Relaxed structures from a DFT study of atomic S on the Ir(100) surface; 1.7 S atoms/nm²

They can include metastable forms, forms that only their symmetry keeps from distorting, and reference structures, such as a clean host or a free molecule. Many lattices were held, and may come from another functional. Learned potentials proposed many of the starting structures, and made any amorphous part.

A slab (48 Ir and 1 S atoms), relaxed in rev-vdW-DF2 with the first 16 atoms held:
49
Lattice="7.7231 0 0 0 7.7231 0 0 0 23.2" pbc="T T F"
Ir 1.931 0 5.5
Ir 5.792 0 5.5
Ir 0 1.931 5.5
Ir 3.862 1.931 5.5
Ir 1.931 3.862 5.5
Ir 5.792 3.862 5.5
Ir 0 5.792 5.5
Ir 3.862 5.792 5.5
Ir 0 0 7.431
Ir 3.862 0 7.431
Ir 1.931 1.931 7.431
Ir 5.792 1.931 7.431
Ir 0 3.862 7.431
Ir 3.862 3.862 7.431
Ir 1.931 5.792 7.431
Ir 5.792 5.792 7.431
Ir 1.931 0 9.355
Ir 5.792 0 9.352
Ir 0.003 1.927 9.352
Ir 3.858 1.927 9.351
Ir 1.93 3.862 9.352
Ir 5.792 3.861 9.35
Ir 0.003 5.796 9.351
Ir 3.858 5.796 9.351
Ir 3.866 0 11.296
Ir 7.719 0 11.296
Ir 1.931 1.935 11.296
Ir 5.792 1.935 11.284
Ir 3.866 3.861 11.283
Ir 7.718 3.862 11.284
Ir 1.931 5.788 11.296
Ir 5.792 5.788 11.283
Ir 1.93 0 13.226
Ir 5.792 0 13.24
Ir 3.863 1.933 13.229
Ir 7.72 1.933 13.229
Ir 1.931 3.862 13.24
Ir 5.792 3.862 13.202
Ir 3.863 5.79 13.228
Ir 7.721 5.79 13.229
Ir 0.016 0 15.059
Ir 3.845 0 15.058
Ir 1.93 1.915 15.059
Ir 5.792 1.913 15.093
Ir 0.017 3.862 15.092
Ir 3.844 3.862 15.092
Ir 1.931 5.809 15.058
Ir 5.792 5.81 15.093
S 5.792 3.862 16.528

A slab (48 Ir and 1 S atoms), relaxed in rev-vdW-DF2 with the first 16 atoms held:
49
Lattice="7.7231 0 0 0 7.7231 0 0 0 23.2" pbc="T T F"
Ir 1.931 0 5.5
Ir 5.792 0 5.5
Ir 0 1.931 5.5
Ir 3.862 1.931 5.5
Ir 1.931 3.862 5.5
Ir 5.792 3.862 5.5
Ir 0 5.792 5.5
Ir 3.862 5.792 5.5
Ir 0 0 7.431
Ir 3.862 0 7.431
Ir 1.931 1.931 7.431
Ir 5.792 1.931 7.431
Ir 0 3.862 7.431
Ir 3.862 3.862 7.431
Ir 1.931 5.792 7.431
Ir 5.792 5.792 7.431
Ir 1.927 0 9.344
Ir 3.866 1.922 9.344
Ir 7.716 1.926 9.348
Ir 1.923 3.861 9.339
Ir 5.792 3.861 9.344
Ir 3.866 5.801 9.344
Ir 7.716 5.797 9.348
Ir 5.791 0 9.36
Ir 0.005 0 11.299
Ir 3.864 -0.001 11.278
Ir 1.935 1.906 11.314
Ir 5.792 1.93 11.3
Ir 3.896 3.861 11.326
Ir 7.703 3.861 11.302
Ir 1.934 5.816 11.315
Ir 5.793 5.791 11.301
S 1.949 3.861 12.643
Ir 1.969 0 13.186
Ir 5.749 0.001 13.232
Ir 5.857 3.862 13.233
Ir 3.914 1.941 13.287
Ir 7.684 1.853 13.28
Ir 3.915 5.782 13.285
Ir 7.683 5.872 13.281
Ir 2.705 3.863 14.88
Ir 3.888 0 15.098
Ir 5.793 2.02 15.133
Ir 0.095 3.862 15.09
Ir 5.791 5.703 15.134
Ir 7.362 0 15.269
Ir 1.76 1.517 15.262
Ir 1.759 6.208 15.265
Ir 4.661 3.861 16.255

A slab (48 Ir and 1 S atoms), relaxed in rev-vdW-DF2 with the first 16 atoms held:
49
Lattice="7.7231 0 0 0 7.7231 0 0 0 23.2" pbc="T T F"
Ir 1.931 0 5.5
Ir 5.792 0 5.5
Ir 0 1.931 5.5
Ir 3.862 1.931 5.5
Ir 1.931 3.862 5.5
Ir 5.792 3.862 5.5
Ir 0 5.792 5.5
Ir 3.862 5.792 5.5
Ir 0 0 7.431
Ir 3.862 0 7.431
Ir 1.931 1.931 7.431
Ir 5.792 1.931 7.431
Ir 0 3.862 7.431
Ir 3.862 3.862 7.431
Ir 1.931 5.792 7.431
Ir 5.792 5.792 7.431
Ir 5.797 0 9.344
Ir 0.007 1.927 9.349
Ir 3.857 1.922 9.344
Ir 1.933 3.862 9.344
Ir 5.801 3.862 9.339
Ir 0.007 5.796 9.349
Ir 3.857 5.801 9.344
Ir 1.932 0 9.36
Ir 3.858 0 11.278
Ir 7.718 0 11.3
Ir 1.931 1.932 11.299
Ir 5.789 1.906 11.314
Ir 0.019 3.862 11.302
Ir 3.828 3.862 11.326
Ir 1.931 5.792 11.299
Ir 5.789 5.817 11.314
S 5.772 3.862 12.645
Ir 1.976 0.001 13.228
Ir 5.751 0 13.185
Ir 1.87 3.862 13.232
Ir 0.041 1.851 13.281
Ir 3.811 1.944 13.286
Ir 3.81 5.78 13.285
Ir 0.042 5.872 13.282
Ir 5.032 3.864 14.884
Ir 3.836 0.001 15.094
Ir 1.937 2.026 15.134
Ir 7.635 3.862 15.091
Ir 1.937 5.698 15.135
Ir 0.381 0.001 15.281
Ir 5.973 1.508 15.264
Ir 5.974 6.218 15.267
Ir 3.075 3.862 16.254
